Relaxed structures from a DFT study of these cases:
- cleavage on the (10-11) plane of Al2O3 (R-3c); corundum-type structure
- the (10-11) surface of Al2O3 (R-3c); corundum-type structure, cut between atomic planes 0.44 Å apart, with O outermost on both sides

They can include metastable forms, forms that only their symmetry keeps from distorting, and reference structures, such as a clean host or a free molecule. Many lattices were held, and may come from another functional. Learned potentials proposed many of the starting structures, and made any amorphous part.

A slab (16 Al and 24 O atoms), relaxed in r2SCAN with the first 10 atoms held:
40
Lattice="4.7554 0 0 2.3777 4.5411 0 0 0 29.4" pbc="T T F"
O 3.106 3.555 12.899
O 1.649 1.425 13.341
Al 4.755 0.656 13.702
O 5.677 3.936 14.101
Al 2.378 2.676 14.501
O 4.027 1.907 14.862
O 3.106 4.318 15.304
Al 4.755 3.549 15.664
O 1.456 2.288 16.064
Al 4.755 1.028 16.464
O 2.438 2.418 7.131
Al 1.306 1.344 7.729
O 3.924 4.294 8.225
Al 2.475 3.319 8.671
O 5.536 2.339 9.041
O 3.995 0.186 9.395
Al 4.813 3.939 9.824
O 3.319 2.704 10.174
Al 4.735 1.41 10.528
O 1.646 0.662 10.933
O 5.487 3.071 11.401
Al 2.377 2.299 11.737
O 3.833 1.043 12.129
Al 4.753 4.325 12.545
O 3.115 0.25 16.84
O 4.023 2.653 17.288
Al 2.373 1.888 17.651
O 0.938 0.62 17.986
Al 4.747 3.889 18.457
O 6.383 3.14 18.817
O 3.097 0.981 19.272
Al 4.761 0.23 19.472
O 3.743 3.512 20.005
Al 2.35 2.215 20.529
O 0.772 1.35 20.657
O 6.22 3.763 21.404
Al 4.459 3.477 21.707
O 3.526 1.949 22.03
Al 4.709 0.638 22.125
O 1.368 0.02 22.849

A slab (16 Al and 24 O atoms), relaxed in r2SCAN with the first 10 atoms held:
40
Lattice="4.7554 0 0 2.3777 4.5411 0 0 0 27.8" pbc="T T F"
O 3.106 4.318 12.138
Al 4.755 3.549 12.499
O 1.456 2.288 12.899
Al 4.755 1.028 13.299
O 3.106 0.259 13.659
O 4.027 2.67 14.101
Al 2.378 1.901 14.462
O 0.921 0.64 14.862
Al 4.755 3.921 15.261
O 6.405 3.152 15.622
O 4.696 0.773 5.926
Al 3.448 4.238 6.525
O 3.209 2.647 7.022
Al 4.658 1.672 7.469
O 1.597 0.691 7.838
O 5.517 3.079 8.192
Al 2.321 2.291 8.621
O 3.815 1.055 8.972
Al 4.775 4.303 9.325
O 3.11 3.554 9.732
O 1.647 1.423 10.199
Al 4.757 0.65 10.535
O 5.678 3.936 10.926
Al 2.38 2.677 11.343
O 4.028 1.906 11.7
O 3.111 1.007 16.085
Al 4.761 0.243 16.444
O 3.82 3.515 16.784
Al 2.388 2.246 17.249
O 5.508 1.495 17.609
O 6.414 3.877 18.063
Al 4.752 3.123 18.271
O 3.391 1.866 18.8
Al 4.781 0.569 19.32
O 3.981 4.247 19.454
O 5.668 2.123 20.191
Al 2.673 1.83 20.499
O 3.607 0.302 20.823
Al 4.8 3.534 20.92
O 3.387 2.911 21.644

A slab (16 Al and 24 O atoms), relaxed in r2SCAN with the first 10 atoms held:
40
Lattice="4.7554 0 0 2.3777 4.5411 0 0 0 27.8" pbc="T T F"
O 3.107 4.317 12.139
Al 4.756 3.548 12.5
O 1.457 2.288 12.899
Al 4.756 1.028 13.299
O 3.107 0.259 13.66
O 4.028 2.669 14.102
Al 2.378 1.9 14.462
O 0.922 0.64 14.862
Al 4.756 3.921 15.262
O 1.65 3.152 15.623
O 3.748 0.016 6.12
Al 4.71 3.935 6.839
O 3.525 2.626 6.939
Al 4.461 1.1 7.263
O 1.466 0.804 7.574
O 5.528 3.221 8.307
Al 2.352 2.36 8.439
O 3.742 1.062 8.962
Al 4.758 4.347 9.489
O 3.096 3.592 9.698
O 1.625 1.432 10.154
Al 4.744 0.683 10.511
O 5.691 3.955 10.978
Al 2.373 2.686 11.315
O 4.023 1.921 11.678
O 3.111 1.007 16.083
Al 4.761 0.242 16.447
O 3.821 3.513 16.784
Al 2.39 2.245 17.25
O 5.509 1.495 17.607
O 6.416 3.877 18.063
Al 4.754 3.122 18.273
O 3.392 1.866 18.799
Al 4.783 0.568 19.323
O 3.984 4.248 19.454
O 5.668 2.124 20.187
Al 2.673 1.828 20.499
O 3.609 0.302 20.822
Al 4.801 3.534 20.923
O 3.386 2.911 21.641
